Relaxed surfaces of LaO2H (P21/m)

Miller indices refer to the conventional cell with roughly a = 4.4 Å, b = 3.9 Å, c = 6.4 Å, beta = 107.5°. A slab's termination, or an adsorbate's site, needn't be the most stable one. Unless it was free, the lattice is the bulk crystal's, which may come from another functional.

A (001) slab (6 H, 6 La and 12 O atoms), relaxed in r2SCAN with the first 12 atoms held:
24
Lattice="3.9429 0 0 0 4.4486 0 0 0 33.3035" pbc="T T F"
H 0.986 2.456 13.154
O 0.986 3.417 13.216
O 2.957 1.032 13.954
H 2.957 1.993 14.016
La 0.986 0.167 15.469
O 0.986 2.407 16.42
O 2.957 0.125 16.883
La 2.957 2.366 17.835
H 0.986 0.54 19.287
O 0.986 1.501 19.35
H 2.957 0.077 20.15
O 2.957 3.564 20.088
H 2.957 2.072 6.873
O 2.957 2.062 7.832
La 0.986 2.057 9.34
O 0.986 4.292 10.259
O 2.957 2.038 10.783
La 2.957 4.271 11.704
La 0.986 2.71 21.599
O 0.986 0.494 22.52
O 2.957 2.689 23.044
La 2.957 0.476 23.963
O 0.986 0.471 25.472
H 0.986 0.461 26.43

A (10-2) slab (8 H, 8 La and 16 O atoms), relaxed in r2SCAN with the first 16 atoms held:
32
Lattice="3.9429 0 0 0 9.2929 0 0 0 29.3676" pbc="T T F"
O 2.957 4.933 12.151
O 2.957 0.338 12.289
H 2.957 4.169 12.739
La 2.957 7.32 13.053
La 0.986 1.24 13.378
H 0.986 4.391 13.693
O 0.986 8.222 14.143
O 0.986 3.628 14.28
O 2.957 1.591 15.088
O 2.957 6.289 15.225
H 2.957 0.828 15.675
La 2.957 3.978 15.989
La 0.986 7.191 16.315
H 0.986 1.049 16.629
O 0.986 4.88 17.079
O 0.986 0.286 17.216
H 0.986 8.88 8.446
O 0.986 0.172 9.207
O 2.957 3.685 9.515
La 2.957 1.408 10.146
La 0.986 4.535 10.467
H 0.986 7.746 10.692
O 0.986 2.332 11.254
O 0.986 6.968 11.273
O 2.957 2.886 18.113
O 2.957 7.543 18.095
H 2.957 6.766 18.675
La 2.957 0.684 18.901
La 0.986 3.811 19.221
O 0.986 1.533 19.852
O 2.957 5.046 20.161
H 2.957 5.631 20.922
